Relaxed surfaces of NaZr4Se8 (R-3m)

Miller indices refer to the conventional cell with roughly a = 7.6 Å, c = 22.2 Å. A slab's termination, or an adsorbate's site, needn't be the most stable one. Unless it was free, the lattice is the bulk crystal's, which may come from another functional.

A (0001) slab (2 Na, 16 Se and 8 Zr atoms), relaxed in RPBE:
26
Lattice="7.6431 0 0 0 13.2382 0 0 0 22.7238" pbc="T T F"
Na 0 13.231 7.975
Se 1.935 1.109 9.75
Se 5.708 1.109 9.75
Se 3.822 4.4 9.742
Se 1.908 7.733 9.747
Se 5.735 7.733 9.747
Se 0 4.403 9.754
Se 0 11.014 9.757
Se 3.822 11.044 9.769
Zr 1.929 5.539 11.307
Zr 5.715 5.539 11.307
Zr 0 2.206 11.362
Zr 3.822 2.206 11.362
Zr 0 8.825 11.362
Zr 3.822 8.825 11.362
Zr 1.929 12.112 11.417
Zr 5.715 12.112 11.417
Se 0 0.01 12.97
Se 3.822 0.012 12.982
Se 1.935 3.304 12.974
Se 5.708 3.304 12.974
Se 0 6.637 12.967
Se 3.822 6.607 12.954
Se 1.908 9.917 12.977
Se 5.735 9.917 12.977
Na 0 4.42 14.749

A (0001) slab with CO added as an adsorbate (1 C, 2 Na, 1 O, 16 Se and 8 Zr atoms), relaxed in RPBE with the first 17 atoms held:
28
Lattice="7.6431 0 0 0 13.2382 0 0 0 22.7238" pbc="T T F"
Na 0 13.231 6.725
Se 1.935 1.109 8.5
Se 5.708 1.109 8.5
Se 0 4.403 8.504
Se 3.822 4.4 8.492
Se 1.908 7.733 8.497
Se 5.735 7.733 8.497
Se 0 11.014 8.507
Se 3.822 11.044 8.519
Zr 0 2.206 10.112
Zr 3.822 2.206 10.112
Zr 1.929 5.539 10.057
Zr 5.715 5.539 10.057
Zr 0 8.825 10.112
Zr 3.822 8.825 10.112
Zr 1.929 12.112 10.167
Zr 5.715 12.112 10.167
Se 0 0.011 11.72
Se 3.822 0.014 11.732
Se 1.934 3.306 11.722
Se 5.709 3.306 11.722
Se 0 6.638 11.713
Se 3.821 6.609 11.706
Se 1.908 9.92 11.729
Se 5.735 9.92 11.728
Na 0.001 4.408 13.536
C 0.055 5.879 15.83
O 0.082 6.648 16.666

A (0001) slab (4 Na, 32 Se and 16 Zr atoms), relaxed in r2SCAN+rVV10:
52
Lattice="7.5629 0 0 0 13.0994 0 0 0 28.7478" pbc="T T F"
Na 0 0.004 7.608
Se 1.911 1.103 9.348
Se 5.651 1.103 9.348
Se 3.781 4.366 9.335
Se 1.894 7.64 9.334
Se 5.669 7.64 9.334
Se 0 10.896 9.346
Se 0 4.356 9.356
Se 3.781 10.927 9.369
Zr 3.781 2.223 10.935
Zr 1.904 5.466 10.916
Zr 5.659 5.466 10.916
Zr 0 8.69 10.911
Zr 3.781 8.708 10.923
Zr 0 2.196 10.959
Zr 1.896 11.999 10.97
Zr 5.667 11.999 10.97
Se 0 0 12.533
Se 3.781 0.038 12.531
Se 1.914 3.268 12.533
Se 5.649 3.268 12.533
Se 3.781 6.545 12.524
Se 0 6.566 12.52
Se 1.863 9.796 12.52
Se 5.7 9.796 12.52
Na 0 4.38 14.383
Na 3.781 10.903 14.365
Se 0 2.145 16.217
Se 3.781 2.183 16.215
Se 1.918 5.486 16.228
Se 5.645 5.486 16.228
Se 0 8.738 16.224
Se 3.781 8.717 16.227
Se 1.867 12.014 16.215
Se 5.696 12.014 16.215
Zr 1.886 3.284 17.778
Zr 5.677 3.284 17.778
Zr 0 6.574 17.825
Zr 3.781 6.593 17.837
Zr 1.878 9.816 17.832
Zr 5.685 9.816 17.832
Zr 0 13.06 17.813
Zr 3.781 13.087 17.788
Se 1.87 1.08 19.399
Se 5.693 1.08 19.399
Se 0 4.356 19.379
Se 3.781 4.386 19.402
Se 1.888 7.643 19.414
Se 5.675 7.643 19.414
Se 0 10.916 19.413
Se 3.781 10.927 19.391
Na 3.781 2.179 21.14

A (01-15) slab (3 Na, 24 Se and 12 Zr atoms), relaxed in r2SCAN+rVV10 with the first 17 atoms held:
39
Lattice="7.5629 0 0 3.7815 12.9001 0 0 0 25.2569" pbc="T T F"
Se 5.695 7.255 10.777
Se 9.431 7.255 10.777
Se 3.781 0.929 10.997
Se 7.563 0.955 10.99
Zr 1.891 2.723 11.749
Zr 5.672 2.723 11.749
Na 3.781 9.173 11.749
Se 3.781 4.491 12.509
Se 7.563 4.517 12.501
Se 5.695 11.091 12.722
Se 9.431 11.091 12.722
Zr 3.781 12.852 13.494
Zr 7.563 12.852 13.494
Se 1.913 1.713 14.267
Se 5.65 1.713 14.267
Se 3.781 8.287 14.487
Se 7.563 8.313 14.48
Se 7.563 6.537 7.522
Se 3.781 6.613 7.483
Se 7.563 10.071 8.223
Na 3.781 1.588 8.293
Zr 5.67 8.287 8.43
Zr 9.456 8.287 8.43
Se 3.781 10.056 8.788
Se 1.894 3.68 9.173
Se 5.669 3.68 9.173
Zr 3.781 5.41 9.999
Zr 7.563 5.42 9.955
Zr 5.682 10.17 15.276
Zr 9.444 10.17 15.276
Na 7.563 3.746 15.429
Se 3.781 11.876 16.032
Se 7.563 11.883 16.037
Se 1.88 5.521 16.81
Se 5.683 5.521 16.81
Zr 3.781 7.298 16.826
Zr 7.563 7.354 16.837
Se 5.656 9.031 17.746
Se 9.47 9.031 17.746

A (0001) slab (2 Na, 16 Se and 8 Zr atoms), relaxed in r2SCAN+rVV10 with the first 9 atoms held:
26
Lattice="7.5629 0 0 -3.7815 6.5497 0 0 0 26.9031" pbc="T T F"
Zr 0 2.183 10.937
Zr 3.781 2.183 10.937
Zr -1.891 5.458 10.937
Zr 1.891 5.458 10.937
Se 0 0 12.522
Se 3.781 0.026 12.529
Se 1.913 3.262 12.529
Se 5.65 3.262 12.529
Na 0 4.366 14.374
Na 0 0 7.662
Se 1.919 1.108 9.316
Se 5.644 1.108 9.316
Se 3.781 4.334 9.316
Se 0 4.366 9.336
Se 0 2.154 16.216
Se 3.781 2.183 16.207
Se -1.916 5.472 16.216
Se 1.916 5.472 16.216
Zr 0 0 17.833
Zr 3.781 0.011 17.809
Zr 1.9 3.269 17.809
Zr 5.662 3.269 17.809
Se 1.893 1.093 19.381
Se 5.67 1.093 19.381
Se 0 4.366 19.364
Se 3.781 4.364 19.381
